Relaxed structures: P63/mmc BN(0001) on C2/m In2Ge2O7(010)

6 cells of BN(0001) on 1 of In2Ge2O7(010), with [1-210] along [001]; the film is strained by +1.4% and −2.1% in the plane and +0.2% along its normal. The learned potential PET-MAD placed the film on the substrate, for up to three pairs of terminations. DFT then relaxed up to 6 Å on each side of the interface, with the rest of the substrate held and the rest of the film rigid, and the same atoms of each slab alone.

The interface (36 B, 10 Ge, 10 In, 36 N and 35 O atoms), relaxed in r2SCAN+rVV10:
127
Lattice="4.9385 0 0 -1.428 6.5385 0 0 0 53.76" pbc="T T F"
O 0.713 1.854 6.827
O 2.793 4.686 6.823
In -0.715 3.272 7.038
O 2.47 0.001 7.907
Ge 1.623 1.478 8.291
Ge 1.888 5.064 8.291
O 2.998 2.545 8.587
O 0.512 3.999 8.589
O 0.666 1.473 9.774
O 2.844 5.066 9.773
In -0.714 3.271 10.188
In 4.938 0.001 11.132
O 3.551 1.701 11.416
O -0.042 4.838 11.417
O 1.216 0.591 12.851
Ge 2.546 1.733 12.851
O 1.755 3.269 12.851
Ge 0.964 4.805 12.851
O 2.294 5.948 12.851
O 3.518 1.696 14.315
O -0.007 4.842 14.315
In 0 0 14.556
In -0.714 3.269 15.551
O 0.707 1.573 15.792
O 2.804 4.966 15.792
O 2.469 0 17.256
Ge 1.678 1.536 17.256
O 3.009 2.679 17.256
O 0.502 3.86 17.256
Ge 1.832 5.003 17.256
O 0.707 1.573 18.719
O 2.804 4.966 18.719
In -0.714 3.269 18.96
In 0 0 19.955
O 3.518 1.696 20.196
O -0.007 4.842 20.196
O 1.216 0.591 21.66
Ge 2.546 1.733 21.66
O 1.755 3.269 21.66
Ge 0.964 4.805 21.66
O 2.294 5.948 21.66
O 3.549 1.702 23.099
O -0.04 4.836 23.099
In 0 0.001 23.374
In 4.222 3.27 24.329
O 0.697 1.478 24.71
O 2.807 5.063 24.707
O 3.025 2.537 25.945
O 0.485 3.998 25.943
Ge 1.635 1.478 26.2
Ge 1.868 5.067 26.196
O 2.461 -0.001 26.619
In 4.222 3.272 27.523
O 0.733 1.838 27.661
O 2.778 4.707 27.65
N 4.024 3.399 30.168
B 4.076 1.936 30.339
B 1.598 1.951 30.345
N 1.552 3.402 30.349
B 0.317 4.143 30.32
B 2.761 4.15 30.288
N 0.379 1.221 30.444
N 2.849 1.223 30.353
N 0.251 5.58 30.365
N 2.721 5.583 30.417
B -0.999 6.315 30.395
B 1.476 6.312 30.376
B 0.398 1.261 33.645
B 2.866 1.261 33.647
N 1.62 1.994 33.649
N 4.089 1.994 33.644
B 1.568 3.44 33.644
B 4.037 3.441 33.647
N 0.321 4.173 33.641
N 2.79 4.173 33.645
B 0.269 5.621 33.646
B 2.738 5.62 33.644
N -0.978 6.352 33.65
N 1.491 6.353 33.648
N 0.341 1.226 36.931
N 2.81 1.226 36.931
B 1.562 1.959 36.931
B 4.032 1.959 36.931
N 1.511 3.405 36.931
N 3.98 3.405 36.931
B 0.263 4.138 36.931
B 2.733 4.138 36.931
N 0.212 5.585 36.931
N 2.681 5.585 36.931
B -1.036 6.318 36.931
B 1.433 6.318 36.931
B 0.34 1.228 40.175
B 2.81 1.228 40.175
N 1.562 1.961 40.175
N 4.032 1.961 40.175
B 1.511 3.407 40.175
B 3.98 3.407 40.175
N 0.263 4.14 40.175
N 2.732 4.14 40.175
B 0.212 5.587 40.175
B 2.681 5.587 40.175
N -1.036 6.32 40.175
N 1.433 6.32 40.175
N 0.338 1.213 43.524
N 2.808 1.213 43.524
B 1.561 1.945 43.525
B 4.03 1.945 43.525
N 1.508 3.392 43.524
N 3.978 3.392 43.524
B 0.262 4.125 43.525
B 2.731 4.125 43.525
N 0.209 5.572 43.524
N 2.679 5.572 43.524
B -1.037 6.304 43.525
B 1.432 6.304 43.525
B 0.359 1.236 46.842
B 2.828 1.236 46.842
N 1.581 1.968 46.84
N 4.05 1.968 46.84
B 1.529 3.415 46.842
B 3.999 3.415 46.842
N 0.282 4.148 46.84
N 2.751 4.148 46.84
B 0.23 5.595 46.842
B 2.699 5.595 46.842
N -1.017 6.327 46.84
N 1.452 6.327 46.84

The strained slab of P63/mmc BN(0001) alone (36 B and 36 N atoms), relaxed in r2SCAN+rVV10:
72
Lattice="4.9385 0 0 -1.428 6.5385 0 0 0 30.24" pbc="T T F"
N 0.389 1.253 6.827
N 2.858 1.253 6.827
B 1.611 1.985 6.826
B 4.08 1.985 6.827
N 1.559 3.432 6.827
N 4.028 3.432 6.827
B 0.312 4.165 6.826
B 2.781 4.165 6.826
N 0.26 5.612 6.827
N 2.729 5.612 6.827
B -0.987 6.344 6.826
B 1.482 6.344 6.826
B 0.395 1.263 10.153
B 2.864 1.263 10.152
N 1.617 1.995 10.152
N 4.086 1.995 10.152
B 1.565 3.442 10.152
B 4.034 3.442 10.153
N 0.317 4.175 10.152
N 2.787 4.175 10.152
B 0.266 5.622 10.152
B 2.735 5.622 10.153
N -0.981 6.354 10.152
N 1.488 6.354 10.152
N 0.392 1.264 13.503
N 2.861 1.264 13.503
B 1.614 1.997 13.503
B 4.083 1.997 13.503
N 1.562 3.443 13.503
N 4.031 3.443 13.503
B 0.315 4.176 13.503
B 2.784 4.176 13.503
N 0.263 5.623 13.503
N 2.732 5.623 13.503
B -0.984 6.356 13.503
B 1.485 6.356 13.503
B 0.392 1.266 16.747
B 2.861 1.266 16.747
N 1.614 1.998 16.747
N 4.083 1.998 16.747
B 1.562 3.445 16.747
B 4.031 3.445 16.747
N 0.315 4.178 16.747
N 2.784 4.178 16.747
B 0.263 5.625 16.747
B 2.732 5.625 16.747
N -0.984 6.357 16.747
N 1.485 6.357 16.747
N 0.39 1.25 20.096
N 2.859 1.25 20.096
B 1.612 1.983 20.097
B 4.081 1.983 20.097
N 1.56 3.43 20.096
N 4.029 3.43 20.096
B 0.313 4.163 20.097
B 2.782 4.163 20.097
N 0.261 5.609 20.096
N 2.73 5.609 20.096
B -0.986 6.342 20.097
B 1.483 6.342 20.097
B 0.411 1.274 23.414
B 2.88 1.274 23.414
N 1.632 2.006 23.412
N 4.102 2.006 23.412
B 1.581 3.453 23.414
B 4.05 3.453 23.414
N 0.333 4.186 23.412
N 2.802 4.186 23.412
B 0.282 5.633 23.414
B 2.751 5.633 23.414
N -0.966 6.365 23.412
N 1.503 6.365 23.412
